Relaxed structures from a DFT study of W on Ru's site at the antiphase boundary on (110) in RuAl (Pm-3m)

They can include metastable forms and reference structures, such as a clean host or a free molecule. Learned potentials proposed many of the starting structures, and made any amorphous part.

A guest at one site (Al66Ru65W), relaxed in r2SCAN:
132
Lattice="0 8.4377 0 -8.9495 0 0 -1.4916 0.5593 23.3739" pbc="T T T"
Ru -8.94 1.807 0.941
Ru -5.962 1.808 0.939
Ru -2.97 1.808 0.939
Ru -8.94 6.026 0.945
Ru -5.957 6.025 0.946
Ru -2.974 6.026 0.945
Al -7.454 8.136 0.944
Al -4.466 8.138 0.943
Al -1.478 8.137 0.943
Al -7.454 3.918 0.95
Al -4.467 3.917 0.95
Al -1.478 3.918 0.95
Al -4.465 1.808 3.026
Ru -5.959 8.137 3.044
Ru -2.968 8.137 3.044
Al -7.459 1.808 3.055
Al -1.471 1.809 3.055
Ru -8.94 3.92 3.066
Ru -5.96 3.917 3.056
Ru -2.969 3.918 3.055
Al -7.453 6.028 3.058
Al -4.465 6.028 3.059
Al -1.476 6.027 3.056
Ru -8.939 8.135 3.056
Ru -5.94 1.813 5.129
Ru -2.99 1.812 5.128
Al -4.466 8.123 5.144
Ru -8.939 1.812 5.177
Al -7.463 3.911 5.193
Al -4.465 3.927 5.169
Al -1.468 3.91 5.192
Ru -8.94 6.019 5.183
Ru -5.968 6.022 5.158
Ru -2.96 6.022 5.156
Al -7.453 8.135 5.166
Al -1.476 8.135 5.166
Al -7.372 1.764 7.185
Al -4.466 1.797 7.235
Al -1.557 1.764 7.182
Al -4.465 6.002 7.237
Ru -5.962 3.914 7.287
Ru -2.969 3.913 7.287
Al -7.453 6.011 7.262
Al -1.478 6.012 7.263
Ru -5.944 8.109 7.263
Ru -2.986 8.108 7.261
Ru -8.94 8.15 7.337
Ru -8.941 3.806 7.49
Al -4.464 3.929 9.318
Al -7.398 8.118 9.313
Al -1.53 8.113 9.31
Al -4.464 8.213 9.315
Ru -5.972 1.81 9.425
Ru -2.949 1.809 9.422
W -8.946 1.94 9.43
Al -7.32 4.066 9.408
Al -1.61 4.072 9.41
Ru -8.937 6.058 9.475
Ru -5.908 6.075 9.479
Ru -3.021 6.076 9.481
Ru -7.47 2.375 11.526
Ru -1.469 2.374 11.526
Ru -4.472 2.369 11.552
Ru -7.455 6.586 11.579
Ru -4.471 6.602 11.587
Ru -1.487 6.587 11.582
Al -8.945 4.471 11.733
Al -5.963 8.696 11.728
Al -2.98 8.698 11.728
Al -5.942 4.48 11.761
Al -3 4.48 11.762
Al -8.944 8.669 11.751
Al -8.944 2.388 13.767
Al -5.96 2.389 13.78
Al -2.979 2.389 13.782
Ru -7.455 4.498 13.771
Ru -4.47 4.497 13.785
Ru -1.483 4.497 13.772
Al -8.944 6.608 13.796
Al -5.961 6.611 13.799
Al -2.979 6.61 13.8
Ru -7.45 8.718 13.765
Ru -4.469 8.72 13.768
Ru -1.488 8.717 13.764
Ru -7.455 2.378 15.877
Ru -4.471 2.378 15.886
Ru -1.485 2.378 15.879
Al -8.945 4.489 15.89
Al -5.966 4.489 15.892
Al -2.976 4.489 15.891
Ru -7.455 6.598 15.892
Ru -4.471 6.597 15.893
Ru -1.486 6.597 15.893
Al -8.945 8.71 15.883
Al -5.961 8.709 15.885
Al -2.98 8.709 15.885
Al -8.944 2.378 17.986
Al -5.966 2.378 17.988
Al -2.977 2.377 17.987
Ru -7.455 4.488 18.002
Ru -4.472 4.486 18.002
Ru -1.489 4.487 18.001
Al -8.945 6.596 17.994
Al -5.963 6.597 17.994
Al -2.98 6.597 17.993
Ru -7.455 8.706 17.997
Ru -4.472 8.708 17.999
Ru -1.488 8.707 17.996
Ru -7.454 2.378 20.101
Ru -4.47 2.378 20.1
Ru -1.487 2.378 20.098
Al -8.944 4.486 20.108
Al -5.962 4.486 20.11
Al -2.978 4.486 20.108
Ru -7.454 6.597 20.105
Ru -4.47 6.597 20.103
Ru -1.487 6.597 20.102
Al -8.944 8.706 20.104
Al -5.963 8.705 20.106
Al -2.977 8.706 20.105
Al -8.945 2.373 22.206
Al -5.96 2.372 22.209
Al -2.973 2.372 22.206
Ru -7.452 4.482 22.216
Ru -4.468 4.482 22.216
Ru -1.485 4.483 22.212
Al -8.943 6.591 22.211
Al -5.96 6.592 22.211
Al -2.976 6.592 22.211
Ru -7.452 8.701 22.212
Ru -4.467 8.701 22.212
Ru -1.484 8.699 22.208

A guest at one site (Al66Ru65W), relaxed in r2SCAN:
132
Lattice="0 8.4377 0 -8.9495 0 0 -1.4916 0.5593 23.3739" pbc="T T T"
Ru -5.959 1.816 0.935
Ru -2.972 1.817 0.935
Al -7.458 3.927 0.948
Al -1.473 3.927 0.946
Ru -5.958 6.033 0.934
Ru -2.973 6.033 0.935
Al -7.464 8.144 0.925
Al -4.464 8.145 0.85
Al -1.468 8.145 0.924
Ru -8.939 1.82 0.952
Al -4.466 3.925 0.954
Ru -8.939 6.032 0.951
Ru -5.983 3.929 3.046
Ru -2.945 3.929 3.044
Ru -5.894 8.148 2.956
Ru -3.033 8.147 2.96
Al -7.447 1.815 3.06
Al -1.483 1.814 3.059
Al -4.465 1.86 3.056
Ru -8.94 3.929 3.1
Al -7.447 6.042 3.06
Al -4.466 5.998 3.056
Al -1.483 6.044 3.06
Ru -8.941 8.148 3.05
Al -7.252 8.145 4.954
Al -1.678 8.145 4.967
Al -4.466 3.927 5.135
Ru -5.955 1.834 5.167
Ru -2.975 1.835 5.166
Al -7.452 3.929 5.178
Al -1.48 3.929 5.179
Ru -5.954 6.027 5.168
Ru -2.978 6.026 5.167
Al -4.466 8.147 5.155
Ru -8.942 1.629 5.344
Ru -8.941 6.225 5.34
W -8.923 8.158 7
Al -4.467 1.78 7.262
Al -7.347 1.929 7.318
Al -1.585 1.918 7.317
Ru -8.943 3.925 7.281
Ru -5.912 3.928 7.295
Ru -3.018 3.927 7.296
Al -7.358 5.928 7.318
Al -1.575 5.939 7.317
Al -4.467 6.07 7.268
Ru -6.066 8.144 7.279
Ru -2.886 8.143 7.278
Al -7.44 3.948 9.334
Al -1.489 3.949 9.334
Al -4.466 8.165 9.292
Al -4.463 3.961 9.358
Al -7.442 8.176 9.384
Al -1.484 8.174 9.37
Ru -8.937 1.801 9.453
Ru -5.941 1.825 9.497
Ru -2.983 1.824 9.497
Ru -8.939 6.066 9.451
Ru -5.951 6.056 9.498
Ru -2.977 6.059 9.499
Ru -7.459 2.354 11.575
Ru -4.471 2.358 11.59
Ru -1.486 2.355 11.575
Ru -7.46 6.577 11.582
Ru -4.472 6.568 11.593
Ru -1.487 6.576 11.584
Al -8.946 4.457 11.737
Al -5.968 4.45 11.747
Al -2.975 4.451 11.749
Al -8.947 8.674 11.748
Al -5.956 8.667 11.747
Al -2.984 8.666 11.744
Al -8.944 2.378 13.797
Al -5.965 2.378 13.799
Al -2.974 2.378 13.8
Ru -7.455 4.486 13.774
Ru -4.47 4.484 13.776
Ru -1.484 4.486 13.775
Al -8.944 6.597 13.802
Al -5.962 6.595 13.802
Al -2.977 6.595 13.802
Ru -7.452 8.705 13.776
Ru -4.469 8.705 13.776
Ru -1.486 8.705 13.776
Ru -7.454 2.368 15.892
Ru -4.471 2.368 15.89
Ru -1.486 2.368 15.892
Al -8.943 4.48 15.89
Al -5.962 4.48 15.89
Al -2.98 4.48 15.889
Ru -7.454 6.586 15.893
Ru -4.471 6.587 15.893
Ru -1.487 6.586 15.893
Al -8.943 8.698 15.888
Al -5.962 8.698 15.89
Al -2.979 8.698 15.888
Al -8.944 2.372 17.993
Al -5.962 2.372 17.994
Al -2.979 2.373 17.992
Ru -7.454 4.482 18.001
Ru -4.471 4.482 18
Ru -1.488 4.483 17.998
Al -8.944 6.591 17.993
Al -5.962 6.591 17.995
Al -2.98 6.591 17.993
Ru -7.454 8.701 17.997
Ru -4.471 8.702 17.997
Ru -1.487 8.702 17.994
Ru -7.454 2.378 20.104
Ru -4.469 2.377 20.103
Ru -1.487 2.379 20.1
Al -8.944 4.485 20.104
Al -5.96 4.485 20.105
Al -2.978 4.485 20.104
Ru -7.454 6.595 20.104
Ru -4.469 6.596 20.103
Ru -1.487 6.593 20.1
Al -8.95 8.704 20.091
Al -5.961 8.704 20.095
Al -2.971 8.704 20.091
Al -8.95 2.377 22.212
Al -5.959 2.374 22.207
Al -2.969 2.377 22.213
Ru -7.449 4.484 22.21
Ru -4.468 4.484 22.211
Ru -1.484 4.485 22.206
Al -8.949 6.592 22.212
Al -5.959 6.594 22.206
Al -2.969 6.592 22.212
Ru -7.462 8.703 22.185
Ru -4.456 8.703 22.184
Ru -1.484 8.703 22.195

A guest at one site (Al66Ru65W), relaxed in r2SCAN:
132
Lattice="0 8.4377 0 -8.9495 0 0 -1.4916 0.5593 23.3739" pbc="T T T"
Ru -8.942 1.813 0.937
Ru -5.899 1.814 0.858
Ru -3.03 1.813 0.863
Al -4.466 3.961 0.942
Ru -5.981 6.032 0.937
Ru -2.948 6.033 0.936
Al -4.466 8.106 0.943
Al -7.452 3.922 0.953
Al -1.481 3.92 0.952
Ru -8.941 6.033 0.993
Al -7.451 8.146 0.953
Al -1.481 8.147 0.953
Al -7.274 1.819 2.859
Al -1.655 1.817 2.871
Al -4.464 6.036 3.017
Al -4.467 1.816 3.062
Ru -5.951 3.936 3.053
Ru -2.978 3.936 3.052
Al -7.455 6.035 3.074
Al -1.477 6.036 3.075
Ru -5.952 8.134 3.053
Ru -2.978 8.134 3.052
Ru -8.941 3.75 3.215
Ru -8.939 8.325 3.218
W -8.924 1.813 4.955
Ru -6.102 1.817 5.164
Ru -2.849 1.818 5.163
Al -4.466 3.869 5.172
Al -7.354 4.048 5.207
Al -1.576 4.038 5.208
Ru -8.942 6.039 5.162
Ru -5.891 6.036 5.168
Ru -3.036 6.036 5.17
Al -7.351 8.02 5.209
Al -1.58 8.03 5.209
Al -4.465 8.199 5.173
Al -4.467 1.808 7.237
Ru -8.94 3.876 7.234
Ru -8.94 8.189 7.235
Al -7.421 1.811 7.337
Al -1.51 1.811 7.325
Ru -5.946 3.914 7.305
Ru -2.986 3.913 7.305
Al -7.445 6.029 7.261
Al -4.466 6.028 7.296
Al -1.487 6.029 7.262
Ru -5.948 8.145 7.307
Ru -2.984 8.144 7.307
Al -7.457 3.948 9.316
Al -1.471 3.948 9.314
Al -4.464 3.956 9.346
Al -7.46 8.167 9.318
Al -4.464 8.166 9.345
Al -1.469 8.166 9.317
Ru -8.941 1.827 9.487
Ru -5.947 1.829 9.5
Ru -2.979 1.829 9.5
Ru -8.939 6.039 9.465
Ru -5.965 6.046 9.487
Ru -2.962 6.046 9.488
Ru -7.451 2.359 11.585
Ru -4.471 2.36 11.595
Ru -1.491 2.359 11.587
Ru -7.457 6.578 11.575
Ru -4.472 6.575 11.582
Ru -1.487 6.579 11.578
Al -8.946 4.457 11.729
Al -5.965 4.455 11.739
Al -2.977 4.455 11.738
Al -8.946 8.676 11.736
Al -5.964 8.669 11.738
Al -2.978 8.67 11.739
Al -8.943 2.382 13.796
Al -5.963 2.383 13.799
Al -2.978 2.382 13.798
Ru -7.454 4.491 13.771
Ru -4.47 4.491 13.773
Ru -1.485 4.491 13.77
Al -8.943 6.601 13.794
Al -5.963 6.601 13.796
Al -2.978 6.601 13.795
Ru -7.453 8.709 13.772
Ru -4.47 8.708 13.772
Ru -1.486 8.709 13.772
Ru -7.454 2.373 15.888
Ru -4.47 2.373 15.887
Ru -1.487 2.373 15.885
Al -8.944 4.484 15.886
Al -5.962 4.484 15.887
Al -2.978 4.485 15.885
Ru -7.454 6.592 15.89
Ru -4.471 6.591 15.89
Ru -1.487 6.592 15.888
Al -8.943 8.704 15.885
Al -5.962 8.704 15.887
Al -2.98 8.703 15.886
Al -8.95 2.375 17.979
Al -5.962 2.375 17.983
Al -2.974 2.375 17.979
Ru -7.455 4.487 17.999
Ru -4.47 4.486 17.999
Ru -1.488 4.487 17.994
Al -8.945 6.594 17.992
Al -5.962 6.594 17.994
Al -2.979 6.594 17.991
Ru -7.455 8.703 17.999
Ru -4.47 8.703 17.999
Ru -1.488 8.702 17.994
Ru -7.463 2.379 20.08
Ru -4.46 2.379 20.078
Ru -1.486 2.378 20.088
Al -8.951 4.488 20.105
Al -5.961 4.487 20.102
Al -2.971 4.488 20.106
Ru -7.453 6.598 20.104
Ru -4.469 6.598 20.104
Ru -1.487 6.597 20.099
Al -8.951 8.704 20.106
Al -5.961 8.706 20.101
Al -2.971 8.705 20.105
Al -5.957 2.376 22.126
Al -8.956 2.376 22.192
Al -2.964 2.376 22.192
Ru -7.454 4.486 22.203
Ru -4.465 4.487 22.202
Ru -1.484 4.489 22.216
Al -8.953 6.595 22.219
Al -5.96 6.594 22.22
Al -2.963 6.594 22.217
Ru -7.453 8.703 22.203
Ru -4.465 8.701 22.203
Ru -1.484 8.701 22.216

A guest at one site (Al66Ru65W), relaxed in r2SCAN:
132
Lattice="0 8.4377 0 -8.9495 0 0 -1.4916 0.5593 23.3739" pbc="T T T"
Ru -6.055 1.831 0.947
Ru -2.771 1.835 0.943
Al -4.465 3.901 0.944
Al -7.284 4.083 0.943
Al -1.649 4.142 0.944
Ru -8.928 6.028 0.948
Ru -5.891 6.092 0.944
Ru -3.059 6.094 0.947
Al -7.427 8.112 0.944
Al -1.506 8.056 0.944
Al -4.462 8.254 0.942
W -0.069 2.009 0.952
Ru -8.942 3.763 2.882
Al -4.46 1.811 3.046
Ru -8.939 8.195 3.005
Ru -5.95 3.919 3.069
Ru -2.974 3.917 3.065
Al -7.449 6.032 3.055
Al -4.466 6.018 3.107
Al -1.479 6.034 3.055
Ru -5.941 8.129 3.055
Ru -2.984 8.133 3.053
Al -7.357 1.774 3.166
Al -1.575 1.772 3.219
Ru -8.938 6.019 5.14
Ru -8.933 1.816 5.182
Ru -5.926 1.812 5.205
Ru -3.013 1.812 5.218
Al -7.455 3.914 5.154
Al -4.465 3.941 5.177
Al -1.477 3.914 5.158
Ru -5.975 6.032 5.178
Ru -2.958 6.031 5.175
Al -7.45 8.138 5.161
Al -4.465 8.117 5.176
Al -1.481 8.137 5.165
Al -7.45 1.803 7.272
Al -4.471 1.804 7.308
Al -1.479 1.803 7.271
Ru -8.942 3.918 7.28
Ru -5.961 3.916 7.29
Ru -2.973 3.915 7.291
Al -7.456 6.022 7.26
Al -4.465 6.023 7.26
Al -1.478 6.022 7.257
Ru -8.941 8.132 7.283
Ru -5.959 8.132 7.294
Ru -2.974 8.134 7.295
Al -7.453 3.947 9.32
Al -4.465 3.948 9.323
Al -1.478 3.947 9.32
Al -7.451 8.164 9.322
Al -4.465 8.164 9.326
Al -1.479 8.165 9.321
Ru -8.939 1.822 9.483
Ru -5.959 1.825 9.489
Ru -2.97 1.824 9.489
Ru -8.94 6.044 9.479
Ru -5.957 6.042 9.48
Ru -2.972 6.042 9.48
Ru -7.457 2.362 11.579
Ru -4.472 2.363 11.581
Ru -1.488 2.363 11.578
Ru -7.455 6.58 11.576
Ru -4.472 6.581 11.575
Ru -1.488 6.58 11.574
Al -8.945 4.458 11.732
Al -5.964 4.458 11.733
Al -2.98 4.458 11.731
Al -8.946 8.675 11.731
Al -5.964 8.675 11.734
Al -2.979 8.675 11.733
Al -8.948 2.383 13.786
Al -5.962 2.382 13.789
Al -2.975 2.382 13.787
Ru -7.453 4.491 13.769
Ru -4.47 4.491 13.769
Ru -1.487 4.491 13.766
Al -8.944 6.601 13.79
Al -5.961 6.601 13.791
Al -2.979 6.601 13.789
Ru -7.454 8.709 13.768
Ru -4.47 8.709 13.768
Ru -1.486 8.706 13.765
Ru -7.459 2.375 15.874
Ru -4.466 2.374 15.874
Ru -1.488 2.374 15.878
Al -8.95 4.487 15.884
Al -5.963 4.485 15.884
Al -2.973 4.486 15.885
Ru -7.454 6.592 15.887
Ru -4.471 6.592 15.887
Ru -1.488 6.594 15.88
Al -8.948 8.704 15.883
Al -5.963 8.705 15.881
Al -2.975 8.705 15.883
Al -5.967 2.375 17.941
Al -8.95 2.373 17.976
Al -2.969 2.374 17.978
Ru -7.46 4.487 17.994
Ru -4.467 4.486 17.992
Ru -1.486 4.488 18
Al -8.956 6.594 17.99
Al -5.962 6.593 17.993
Al -2.968 6.593 17.992
Ru -7.456 8.703 17.991
Ru -4.469 8.703 17.989
Ru -1.487 8.701 17.994
Ru -4.508 2.376 20.045
Ru -7.425 2.377 20.057
Ru -1.479 2.378 20.085
Al -8.956 4.48 20.122
Al -5.961 4.506 20.093
Al -2.966 4.479 20.113
Ru -7.471 6.594 20.088
Ru -4.453 6.595 20.089
Ru -1.486 6.585 20.125
Al -8.949 8.702 20.11
Al -5.962 8.682 20.097
Al -2.97 8.702 20.104
Al -8.857 2.338 22.108
Al -3.063 2.335 22.05
Al -5.957 2.371 22.22
Ru -7.443 4.482 22.193
Ru -4.47 4.478 22.196
Al -8.946 6.592 22.214
Al -5.959 6.582 22.163
Al -2.973 6.595 22.214
Ru -7.439 8.691 22.206
Ru -4.476 8.696 22.206
Ru -1.485 8.753 22.258
Ru -1.489 4.334 22.377

A guest at one site (Al66Ru65W), relaxed in r2SCAN:
132
Lattice="0 8.4377 0 -8.9495 0 0 -1.4916 0.5593 23.3739" pbc="T T T"
Ru -5.956 1.701 0.833
Ru -5.956 6.137 0.838
Al -7.443 3.922 0.94
Al -4.471 3.922 0.939
Al -1.482 8.142 0.928
Ru -8.947 1.814 0.955
Ru -2.966 1.813 0.956
Al -1.483 3.921 0.99
Ru -8.95 6.028 0.957
Ru -2.965 6.028 0.957
Al -7.541 8.139 1.08
Al -4.374 8.139 1.083
Al -7.439 1.812 3.046
Al -4.474 1.812 3.047
Ru -5.956 3.922 3.025
Al -7.439 6.035 3.047
Al -4.474 6.035 3.048
Al -1.481 1.838 3.066
Ru -8.921 3.923 3.063
Ru -2.992 3.922 3.065
Al -1.481 6.008 3.067
Ru -8.977 8.141 3.105
Ru -5.957 8.143 3.07
Ru -2.934 8.142 3.104
Ru -8.936 1.817 5.167
Ru -5.956 1.818 5.162
Ru -2.977 1.818 5.167
Al -7.437 3.923 5.163
Al -4.477 3.924 5.163
Al -1.481 3.923 5.163
Ru -8.937 6.034 5.167
Ru -5.957 6.033 5.162
Ru -2.976 6.034 5.167
Al -7.443 8.142 5.18
Al -4.472 8.142 5.179
Al -1.482 8.142 5.219
Al -7.445 1.807 7.258
Al -4.469 1.807 7.259
Al -1.483 1.807 7.259
Ru -8.941 3.918 7.283
Ru -5.957 3.917 7.288
Ru -2.974 3.917 7.282
Al -7.445 6.025 7.258
Al -4.47 6.024 7.258
Al -1.483 6.025 7.259
Ru -8.936 8.136 7.298
Ru -5.958 8.136 7.293
Ru -2.979 8.136 7.298
Al -7.448 3.952 9.32
Al -4.463 3.952 9.32
Al -1.482 3.952 9.319
Al -7.444 8.171 9.327
Al -4.468 8.171 9.329
Al -1.481 8.17 9.327
Ru -8.938 1.83 9.475
Ru -5.955 1.83 9.478
Ru -2.972 1.829 9.476
Ru -8.938 6.046 9.475
Ru -5.955 6.046 9.478
Ru -2.973 6.047 9.476
Ru -7.455 2.363 11.572
Ru -4.472 2.363 11.575
Ru -1.488 2.362 11.574
Ru -7.455 6.579 11.572
Ru -4.472 6.58 11.575
Ru -1.488 6.581 11.573
Al -8.947 4.458 11.73
Al -5.962 4.457 11.73
Al -2.979 4.458 11.731
Al -8.942 8.676 11.721
Al -5.967 8.676 11.723
Al -2.98 8.677 11.723
Al -8.94 2.385 13.792
Al -5.965 2.385 13.791
Al -2.978 2.384 13.79
Ru -7.453 4.492 13.762
Ru -4.469 4.492 13.767
Ru -1.487 4.492 13.768
Al -8.941 6.602 13.791
Al -5.965 6.602 13.791
Al -2.978 6.603 13.79
Ru -7.452 8.711 13.757
Ru -4.474 8.711 13.752
Ru -1.481 8.711 13.751
Al -2.978 8.705 15.83
Ru -7.453 2.377 15.888
Ru -4.474 2.375 15.882
Ru -1.484 2.375 15.883
Al -8.933 4.486 15.886
Al -5.973 4.486 15.887
Al -2.979 4.486 15.887
Ru -7.454 6.591 15.888
Ru -4.474 6.592 15.882
Ru -1.484 6.592 15.883
Al -8.939 8.705 15.871
Al -5.968 8.705 15.87
Ru -4.433 8.706 17.945
Ru -1.527 8.705 17.945
Al -8.936 2.374 18.002
Al -5.972 2.375 18.003
Al -2.979 2.401 17.983
Ru -7.454 4.487 18.025
Ru -4.489 4.487 17.986
Ru -1.469 4.487 17.985
Al -8.936 6.598 18.003
Al -5.971 6.598 18.004
Al -2.98 6.571 17.984
Ru -7.454 8.704 17.98
Al -9.036 8.708 19.967
Al -5.869 8.708 19.97
Ru -4.46 2.382 20.093
Ru -1.496 2.381 20.093
Al -8.939 4.488 20.111
Al -5.967 4.487 20.11
Al -2.977 4.488 20.06
Ru -4.463 6.595 20.095
Ru -1.495 6.596 20.094
Al -2.979 8.705 20.122
Ru -7.455 2.273 20.212
Ru -7.454 6.709 20.217
Al -2.976 2.309 22.212
Al -9.038 2.499 22.21
Al -5.864 2.499 22.209
Ru -7.451 4.484 22.212
Ru -4.395 4.485 22.211
Ru -1.557 4.484 22.213
Al -9.038 6.47 22.214
Al -5.864 6.47 22.213
Al -2.976 6.66 22.212
Ru -10.28 8.703 22.21
W -7.451 8.703 22.212
Ru -4.622 8.703 22.214
